Relaxed structures from a DFT study of the reaction B2H6(g) → BH3* + BH3(g) (dissociative adsorption; one BH3 stays on the Ga atom) at the two atoms of one dimer (bare Si and bare Ga) on otherwise H-covered Si(001)-2×1

They can include metastable forms and reference structures, such as a clean host or a free molecule. Learned potentials proposed many of the starting structures, and made any amorphous part.

A slab (BGaH49Si111, net moment 1 μB), relaxed in r2SCAN+rVV10 with the first 64 atoms held:
162
Lattice="15.3748 0 0 0 15.3748 0 0 0 27.5" pbc="T T F"
H 1.922 0.789 6
H 5.766 0.789 6
H 9.609 0.789 6
H 13.453 0.789 6
H 1.922 3.055 6
H 5.766 3.055 6
H 9.609 3.055 6
H 13.453 3.055 6
H 1.922 4.633 6
H 5.766 4.633 6
H 9.609 4.633 6
H 13.453 4.633 6
H 1.922 6.899 6
H 5.766 6.899 6
H 9.609 6.899 6
H 13.453 6.899 6
H 1.922 8.476 6
H 5.766 8.476 6
H 9.609 8.476 6
H 13.453 8.476 6
H 1.922 10.742 6
H 5.766 10.742 6
H 9.609 10.742 6
H 13.453 10.742 6
H 1.922 12.32 6
H 5.766 12.32 6
H 9.609 12.32 6
H 13.453 12.32 6
H 1.922 14.586 6
H 5.766 14.586 6
H 9.609 14.586 6
H 13.453 14.586 6
Si 1.922 1.922 6.968
Si 5.766 1.922 6.968
Si 9.609 1.922 6.968
Si 13.453 1.922 6.968
Si 1.922 5.766 6.968
Si 5.766 5.766 6.968
Si 9.609 5.766 6.968
Si 13.453 5.766 6.968
Si 1.922 9.609 6.968
Si 5.766 9.609 6.968
Si 9.609 9.609 6.968
Si 13.453 9.609 6.968
Si 1.922 13.453 6.968
Si 5.766 13.453 6.968
Si 9.609 13.453 6.968
Si 13.453 13.453 6.968
Si 0 1.922 8.327
Si 3.844 1.922 8.327
Si 7.687 1.922 8.327
Si 11.531 1.922 8.327
Si 0 5.766 8.327
Si 3.844 5.766 8.327
Si 7.687 5.766 8.327
Si 11.531 5.766 8.327
Si 0 9.609 8.327
Si 3.844 9.609 8.327
Si 7.687 9.609 8.327
Si 11.531 9.609 8.327
Si 0 13.453 8.327
Si 3.844 13.453 8.327
Si 7.687 13.453 8.327
Si 11.531 13.453 8.327
Si 3.875 0 9.683
Si 7.652 0 9.682
Si 11.564 0 9.684
Si 15.342 0 9.683
Si 3.875 3.842 9.681
Si 7.655 3.844 9.683
Si 11.564 3.844 9.684
Si 15.346 3.841 9.679
Si 3.878 7.687 9.684
Si 7.665 7.687 9.693
Si 11.56 7.687 9.69
Si 15.337 7.687 9.689
Si 3.875 11.532 9.681
Si 7.655 11.531 9.683
Si 11.564 11.53 9.684
Si 15.346 11.534 9.679
Si 1.921 0 10.958
Si 9.606 0 10.953
Si 1.922 3.842 10.957
Si 9.607 3.843 10.959
Si 1.922 7.687 10.958
Si 9.615 7.687 10.987
Si 1.922 11.532 10.957
Si 9.607 11.531 10.959
Si 5.763 0 11.123
Si 13.454 0 11.125
Si 5.762 3.839 11.119
Si 13.46 3.835 11.116
Si 5.769 7.687 11.126
Si 13.445 7.687 11.137
Si 5.762 11.536 11.118
Si 13.46 11.539 11.116
Si 1.921 1.921 12.274
Si 9.606 1.919 12.27
Si 1.923 5.764 12.272
Si 9.623 5.758 12.301
Si 1.924 9.61 12.272
Si 9.623 9.616 12.301
Si 1.921 13.453 12.274
Si 9.606 13.455 12.27
Si 5.762 1.921 12.525
Si 13.453 1.92 12.526
Si 13.459 5.746 12.52
Si 5.759 5.757 12.518
Si 5.759 9.618 12.517
Si 13.459 9.629 12.52
Si 5.762 13.454 12.525
Si 13.453 13.455 12.526
Si 0.109 1.921 13.768
Si 3.733 1.921 13.767
Si 7.793 1.919 13.762
Si 11.419 1.903 13.762
Si 7.777 5.736 13.772
Si 11.454 5.673 13.786
Si 0.111 5.761 13.764
Si 3.734 5.763 13.766
Si 0.112 9.614 13.763
Si 3.734 9.612 13.766
Si 7.777 9.639 13.772
Si 11.454 9.702 13.787
Si 0.109 13.453 13.768
Si 3.733 13.454 13.767
Si 7.793 13.456 13.762
Si 11.419 13.472 13.762
Si 8.275 7.688 14.937
Ga 10.872 7.687 14.866
Si 0.718 0 14.988
Si 3.126 0 14.987
Si 8.401 0 14.984
Si 10.808 0 14.984
Si 0.719 3.843 14.987
Si 3.127 3.842 14.987
Si 8.401 3.825 15.004
Si 10.807 3.788 15.008
Si 0.715 7.687 14.979
Si 3.126 7.687 14.983
Si 0.72 11.532 14.987
Si 3.127 11.533 14.987
Si 8.401 11.55 15.003
Si 10.806 11.586 15.008
H 0.183 0 16.382
H 3.662 0 16.38
H 7.863 0 16.377
H 11.348 0 16.376
H 0.183 3.845 16.381
H 3.664 3.843 16.38
H 7.857 3.817 16.393
H 11.343 3.785 16.4
H 0.181 7.687 16.374
H 3.656 7.688 16.378
H 0.183 11.529 16.381
H 3.665 11.532 16.38
H 7.856 11.557 16.392
H 11.343 11.591 16.4
H 10.732 7.683 16.618
B 9.441 7.691 16.651
H 9.171 6.655 17.196
H 9.179 8.734 17.188

A slab (BGaH49Si111, net moment 1 μB), relaxed in r2SCAN+rVV10 with the first 64 atoms held:
162
Lattice="15.3748 0 0 0 15.3748 0 0 0 27.5" pbc="T T F"
H 1.922 0.789 6
H 5.766 0.789 6
H 9.609 0.789 6
H 13.453 0.789 6
H 1.922 3.055 6
H 5.766 3.055 6
H 9.609 3.055 6
H 13.453 3.055 6
H 1.922 4.633 6
H 5.766 4.633 6
H 9.609 4.633 6
H 13.453 4.633 6
H 1.922 6.899 6
H 5.766 6.899 6
H 9.609 6.899 6
H 13.453 6.899 6
H 1.922 8.476 6
H 5.766 8.476 6
H 9.609 8.476 6
H 13.453 8.476 6
H 1.922 10.742 6
H 5.766 10.742 6
H 9.609 10.742 6
H 13.453 10.742 6
H 1.922 12.32 6
H 5.766 12.32 6
H 9.609 12.32 6
H 13.453 12.32 6
H 1.922 14.586 6
H 5.766 14.586 6
H 9.609 14.586 6
H 13.453 14.586 6
Si 1.922 1.922 6.968
Si 5.766 1.922 6.968
Si 9.609 1.922 6.968
Si 13.453 1.922 6.968
Si 1.922 5.766 6.968
Si 5.766 5.766 6.968
Si 9.609 5.766 6.968
Si 13.453 5.766 6.968
Si 1.922 9.609 6.968
Si 5.766 9.609 6.968
Si 9.609 9.609 6.968
Si 13.453 9.609 6.968
Si 1.922 13.453 6.968
Si 5.766 13.453 6.968
Si 9.609 13.453 6.968
Si 13.453 13.453 6.968
Si 0 1.922 8.327
Si 3.844 1.922 8.327
Si 7.687 1.922 8.327
Si 11.531 1.922 8.327
Si 0 5.766 8.327
Si 3.844 5.766 8.327
Si 7.687 5.766 8.327
Si 11.531 5.766 8.327
Si 0 9.609 8.327
Si 3.844 9.609 8.327
Si 7.687 9.609 8.327
Si 11.531 9.609 8.327
Si 0 13.453 8.327
Si 3.844 13.453 8.327
Si 7.687 13.453 8.327
Si 11.531 13.453 8.327
Si 3.876 0 9.684
Si 7.653 0 9.682
Si 11.564 0 9.683
Si 15.342 0 9.682
Si 3.872 3.842 9.68
Si 7.656 3.844 9.682
Si 11.565 3.843 9.683
Si 15.344 3.841 9.68
Si 3.877 7.687 9.685
Si 7.669 7.687 9.695
Si 11.56 7.687 9.692
Si 15.335 7.687 9.689
Si 3.872 11.533 9.68
Si 7.656 11.531 9.682
Si 11.565 11.531 9.683
Si 15.344 11.533 9.68
Si 1.921 0 10.958
Si 9.607 0 10.954
Si 1.921 3.842 10.957
Si 9.609 3.845 10.957
Si 1.921 7.687 10.958
Si 9.617 7.687 10.993
Si 1.921 11.532 10.957
Si 9.609 11.53 10.957
Si 5.765 0 11.125
Si 13.455 0 11.123
Si 5.761 3.835 11.114
Si 13.458 3.839 11.118
Si 5.771 7.687 11.126
Si 13.445 7.687 11.139
Si 5.761 11.539 11.114
Si 13.458 11.536 11.118
Si 1.92 1.921 12.274
Si 9.609 1.921 12.268
Si 1.92 5.764 12.272
Si 9.636 5.756 12.307
Si 1.92 9.61 12.272
Si 9.636 9.619 12.307
Si 1.92 13.453 12.274
Si 9.609 13.454 12.268
Si 5.762 1.921 12.526
Si 13.454 1.92 12.524
Si 13.452 5.748 12.525
Si 5.749 5.753 12.514
Si 5.749 9.622 12.514
Si 13.452 9.627 12.525
Si 5.762 13.453 12.526
Si 13.454 13.455 12.524
Si 0.108 1.921 13.767
Si 3.733 1.921 13.767
Si 7.796 1.917 13.762
Si 11.421 1.903 13.759
Si 7.773 5.694 13.756
Si 11.456 5.7 13.807
Si 0.108 5.762 13.764
Si 3.729 5.762 13.768
Si 0.108 9.613 13.764
Si 3.73 9.613 13.768
Si 7.773 9.68 13.756
Si 11.456 9.675 13.807
Si 0.108 13.453 13.767
Si 3.733 13.454 13.767
Si 7.796 13.457 13.762
Si 11.421 13.471 13.759
Si 8.354 7.687 14.79
Si 0.717 0 14.987
Si 3.125 0 14.987
Si 8.406 0 14.984
Si 10.813 0 14.982
Si 0.716 3.843 14.987
Si 3.124 3.841 14.989
Si 8.419 3.812 15.014
Si 10.824 3.794 15.003
Si 0.713 7.687 14.981
Si 3.123 7.687 14.983
Ga 10.875 7.688 14.963
Si 0.717 11.531 14.987
Si 3.124 11.534 14.989
Si 8.419 11.563 15.014
Si 10.824 11.581 15.003
H 0.182 0 16.381
H 3.662 0 16.38
H 7.865 0 16.376
H 11.351 0 16.374
H 0.181 3.844 16.381
H 3.663 3.843 16.381
H 7.865 3.816 16.399
H 11.351 3.776 16.4
H 0.182 7.687 16.376
H 3.657 7.688 16.377
H 8.077 7.686 16.429
H 0.181 11.53 16.381
H 3.663 11.532 16.381
H 7.864 11.559 16.399
H 11.351 11.599 16.4
B 9.397 7.689 16.611
H 9.567 6.641 17.162
H 9.565 8.74 17.159

A slab (BGaH49Si111, net moment 1 μB), relaxed in r2SCAN+rVV10 with the first 64 atoms held:
162
Lattice="15.3748 0 0 0 15.3748 0 0 0 27.5" pbc="T T F"
H 1.922 0.789 6
H 5.766 0.789 6
H 9.609 0.789 6
H 13.453 0.789 6
H 1.922 3.055 6
H 5.766 3.055 6
H 9.609 3.055 6
H 13.453 3.055 6
H 1.922 4.633 6
H 5.766 4.633 6
H 9.609 4.633 6
H 13.453 4.633 6
H 1.922 6.899 6
H 5.766 6.899 6
H 9.609 6.899 6
H 13.453 6.899 6
H 1.922 8.476 6
H 5.766 8.476 6
H 9.609 8.476 6
H 13.453 8.476 6
H 1.922 10.742 6
H 5.766 10.742 6
H 9.609 10.742 6
H 13.453 10.742 6
H 1.922 12.32 6
H 5.766 12.32 6
H 9.609 12.32 6
H 13.453 12.32 6
H 1.922 14.586 6
H 5.766 14.586 6
H 9.609 14.586 6
H 13.453 14.586 6
Si 1.922 1.922 6.968
Si 5.766 1.922 6.968
Si 9.609 1.922 6.968
Si 13.453 1.922 6.968
Si 1.922 5.766 6.968
Si 5.766 5.766 6.968
Si 9.609 5.766 6.968
Si 13.453 5.766 6.968
Si 1.922 9.609 6.968
Si 5.766 9.609 6.968
Si 9.609 9.609 6.968
Si 13.453 9.609 6.968
Si 1.922 13.453 6.968
Si 5.766 13.453 6.968
Si 9.609 13.453 6.968
Si 13.453 13.453 6.968
Si 0 1.922 8.327
Si 3.844 1.922 8.327
Si 7.687 1.922 8.327
Si 11.531 1.922 8.327
Si 0 5.766 8.327
Si 3.844 5.766 8.327
Si 7.687 5.766 8.327
Si 11.531 5.766 8.327
Si 0 9.609 8.327
Si 3.844 9.609 8.327
Si 7.687 9.609 8.327
Si 11.531 9.609 8.327
Si 0 13.453 8.327
Si 3.844 13.453 8.327
Si 7.687 13.453 8.327
Si 11.531 13.453 8.327
Si 3.875 0 9.683
Si 7.652 0 9.682
Si 11.564 0 9.684
Si 15.342 0 9.683
Si 3.875 3.842 9.681
Si 7.655 3.844 9.683
Si 11.564 3.844 9.684
Si 15.345 3.841 9.679
Si 3.878 7.687 9.684
Si 7.665 7.687 9.693
Si 11.56 7.687 9.691
Si 15.337 7.687 9.689
Si 3.875 11.532 9.681
Si 7.655 11.531 9.683
Si 11.564 11.531 9.684
Si 15.346 11.534 9.679
Si 1.921 0 10.958
Si 9.606 0 10.953
Si 1.922 3.842 10.957
Si 9.607 3.844 10.959
Si 1.921 7.687 10.958
Si 9.615 7.687 10.987
Si 1.922 11.532 10.957
Si 9.607 11.531 10.959
Si 5.763 0 11.123
Si 13.454 0 11.125
Si 5.762 3.839 11.118
Si 13.46 3.836 11.116
Si 5.769 7.687 11.126
Si 13.445 7.687 11.137
Si 5.762 11.536 11.119
Si 13.46 11.539 11.116
Si 1.92 1.921 12.274
Si 9.606 1.92 12.27
Si 1.923 5.764 12.272
Si 9.623 5.758 12.302
Si 1.923 9.61 12.272
Si 9.623 9.616 12.302
Si 1.921 13.453 12.274
Si 9.606 13.455 12.27
Si 5.762 1.921 12.525
Si 13.453 1.92 12.527
Si 13.459 5.746 12.521
Si 5.759 5.757 12.518
Si 5.759 9.618 12.518
Si 13.459 9.629 12.52
Si 5.762 13.454 12.525
Si 13.453 13.455 12.527
Si 0.109 1.921 13.768
Si 3.733 1.921 13.767
Si 7.793 1.919 13.763
Si 11.418 1.904 13.762
Si 7.777 5.736 13.773
Si 11.453 5.674 13.788
Si 0.111 5.761 13.764
Si 3.734 5.763 13.767
Si 0.111 9.613 13.763
Si 3.734 9.611 13.766
Si 7.777 9.638 13.774
Si 11.454 9.702 13.787
Si 0.109 13.453 13.768
Si 3.733 13.453 13.767
Si 7.793 13.456 13.762
Si 11.418 13.472 13.762
Si 8.272 7.687 14.942
Ga 10.869 7.688 14.867
Si 0.718 0 14.988
Si 3.126 0 14.987
Si 8.401 0 14.984
Si 10.808 0 14.984
Si 0.719 3.843 14.988
Si 3.127 3.842 14.988
Si 8.4 3.825 15.004
Si 10.806 3.789 15.008
Si 0.715 7.687 14.979
Si 3.126 7.687 14.983
Si 0.719 11.532 14.987
Si 3.127 11.532 14.988
Si 8.401 11.55 15.004
Si 10.806 11.586 15.008
H 0.183 0 16.381
H 3.662 0 16.38
H 7.862 -0.001 16.377
H 11.348 0.001 16.376
H 0.183 3.845 16.381
H 3.665 3.843 16.38
H 7.857 3.816 16.393
H 11.343 3.784 16.401
H 0.182 7.687 16.374
H 3.656 7.688 16.378
H 0.183 11.529 16.381
H 3.665 11.532 16.38
H 7.857 11.558 16.393
H 11.343 11.591 16.401
H 10.733 7.698 16.619
B 9.441 7.679 16.655
H 9.186 6.632 17.186
H 9.166 8.71 17.206
